Relaxed surfaces of RbAlO2 (Fd-3m)

Miller indices refer to the conventional cell with roughly a = 8.1 Å. A slab's termination, or an adsorbate's site, needn't be the most stable one. Unless it was free, the lattice is the bulk crystal's, which may come from another functional.

A (111) slab (12 Al, 24 O and 12 Rb atoms), relaxed in r2SCAN with the first 18 atoms held:
48
Lattice="5.6739 0 0 0 9.8275 0 0 0 29.7982" pbc="T T F"
O 0 0 12.583
O 2.837 4.914 12.583
Rb 2.837 1.638 13.162
Rb 0 6.552 13.162
Al 0 0 14.32
Al 2.837 4.914 14.32
O 0 1.638 14.899
O 1.418 4.095 14.899
O 4.255 4.095 14.899
O 2.837 6.552 14.899
O 1.418 9.009 14.899
O 4.255 9.009 14.899
Al 0 3.276 15.478
Al 2.837 8.19 15.478
Rb 2.837 1.638 16.636
Rb 0 6.552 16.636
O 0 3.276 17.215
O 2.837 8.19 17.215
Rb 0 2.106 7.846
O 2.837 1.54 8.009
Rb 2.837 8.838 8.594
Al 2.837 1.979 9.676
O 0 8.672 9.86
O 2.837 3.694 10.045
Al 0 7.006 10.122
O 1.441 1.244 10.516
O 4.233 1.244 10.516
O 1.444 6.242 10.499
O 4.23 6.242 10.499
Al 0 0.348 10.864
Al 2.837 5.192 10.86
Rb 0 3.451 11.735
Rb 2.837 8.41 12.156
Rb 2.837 4.693 17.642
Rb 0 9.652 18.063
Al 0 2.928 18.934
Al 2.837 7.911 18.939
O 1.441 2.032 19.282
O 4.233 2.032 19.282
O 1.444 6.861 19.299
O 4.23 6.861 19.299
Al 0 6.097 19.676
O 2.837 9.409 19.753
O 0 4.432 19.938
Al 2.837 1.297 20.122
Rb 2.837 4.266 21.204
O 2.837 1.736 21.789
Rb 0 1.17 21.952

A (111) slab (6 Al, 12 O and 6 Rb atoms), relaxed in r2SCAN with the first 8 atoms held:
24
Lattice="5.6739 0 0 -2.8369 4.9137 0 0 0 28.64" pbc="T T F"
Rb 0 3.276 12.583
O 0 0 13.162
Rb 2.837 1.638 13.741
Al 0 0 14.899
O 0 1.638 15.478
O -1.418 4.095 15.478
O 1.418 4.095 15.478
Al 0 3.276 16.057
Rb 0 0 8.167
O 2.837 1.638 8.421
Rb 0 3.276 9.322
Al 2.837 1.638 10.154
O 1.419 0.819 10.822
O 4.255 0.819 10.822
O 2.837 3.275 10.822
Al 0 0 11.422
Rb 2.837 1.638 17.02
O 0 3.276 17.807
Rb 0 0 18.862
Al 0 3.276 19.539
O -1.415 2.459 20.096
O 1.415 2.459 20.096
O 0 4.91 20.096
Al 2.837 1.638 20.341

A (110) slab (8 Al, 16 O and 8 Rb atoms), relaxed in r2SCAN with the first 14 atoms held:
32
Lattice="5.6739 0 0 0 8.0241 0 0 0 27.2478" pbc="T T F"
Rb 2.837 0 12.205
Rb 0 2.006 12.205
Al 2.837 4.012 12.205
O 1.418 5.015 12.205
O 4.255 5.015 12.205
Al 0 6.018 12.205
O 2.837 3.009 13.624
O 0 7.021 13.624
Al 0 0 15.042
O 1.418 1.003 15.042
O 4.255 1.003 15.042
Al 2.837 2.006 15.042
Rb 0 4.012 15.042
Rb 2.837 6.018 15.042
Rb 2.837 7.086 7.444
O 0 6.694 8.058
O 1.393 1.005 9.202
O 4.281 1.005 9.202
Al 0 7.897 9.283
Rb 0 4.403 9.432
Al 2.837 1.728 9.627
O 2.837 2.97 10.764
O 0 7.212 10.91
O 2.837 3.2 16.338
O 0 6.982 16.484
Al 0 5.74 17.621
Rb 2.837 0.391 17.816
Al 2.837 3.885 17.965
O 1.444 5.017 18.046
O 4.23 5.017 18.046
O 2.837 2.682 19.19
Rb 0 3.074 19.803

A (100) slab (6 Al, 12 O and 6 Rb atoms), relaxed in r2SCAN with the first 10 atoms held:
24
Lattice="5.6739 0 0 0 5.6739 0 0 0 27.9362" pbc="T T F"
O 1.418 2.837 11.962
O 4.255 2.837 11.962
Rb 0 0 12.965
Al 2.837 2.837 12.965
O 2.837 1.418 13.968
O 2.837 4.255 13.968
Al 2.837 0 14.971
Rb 0 2.837 14.971
O 1.418 0 15.974
O 4.255 0 15.974
O 2.068 0 8.548
Rb 2.895 2.837 8.611
Al 0.568 0 9.271
O 5.538 1.405 9.934
O 5.538 4.269 9.934
Al 5.663 2.837 10.947
Rb 3.184 0 11.042
Rb 3.184 2.837 16.894
Al 5.663 0 16.989
O 5.538 1.432 18.002
O 5.538 4.242 18.002
Al 0.568 2.837 18.665
Rb 2.895 0 19.325
O 2.068 2.837 19.388

A (331) slab (12 Al, 24 O and 12 Rb atoms), relaxed in r2SCAN with the first 22 atoms held:
48
Lattice="5.6739 0 0 2.8369 12.366 0 0 0 27.8656" pbc="T T F"
O 1.418 5.532 11.632
O 4.255 5.532 11.632
O 2.837 11.715 11.632
Al 2.837 4.556 11.862
Rb 5.674 2.603 12.322
O 5.674 7.81 12.552
Rb 2.837 0.651 12.782
Al 2.837 11.064 13.242
O 2.837 3.905 13.473
O 4.255 10.088 13.473
O 7.092 10.088 13.473
Al 5.674 9.112 13.703
Rb 2.837 7.159 14.163
O 0 0 14.393
Rb 5.674 5.207 14.623
Al 2.837 3.254 15.083
O 1.418 2.278 15.313
O 4.255 2.278 15.313
O 5.674 8.461 15.313
Al 5.674 1.302 15.544
Rb 5.674 11.715 16.004
O 2.837 4.556 16.234
Rb 5.674 2.396 7.478
O 2.837 2.86 7.974
Rb 2.837 5.393 8.772
Al 2.837 2.017 9.466
O 1.453 0.886 9.669
O 4.221 0.886 9.669
O 5.674 7.417 9.807
Al 5.674 0.307 10.244
Rb 5.674 10.092 10.569
O 2.837 3.084 10.871
Rb 2.837 8.064 10.952
Al 5.674 6.535 11.3
Al 5.674 7.875 16.946
Al 2.837 6.027 17.042
Rb 2.837 9.799 17.037
O 5.674 0.499 17.108
O 4.276 6.855 17.189
O 7.072 6.855 17.189
Rb 5.674 3.466 17.872
O 5.674 9.265 18.006
Al 5.674 0.209 18.853
Al 5.674 10.667 18.951
O 4.237 11.495 19.156
O 7.111 11.495 19.156
O 5.674 1.653 19.778
Rb 2.837 1.363 20.509
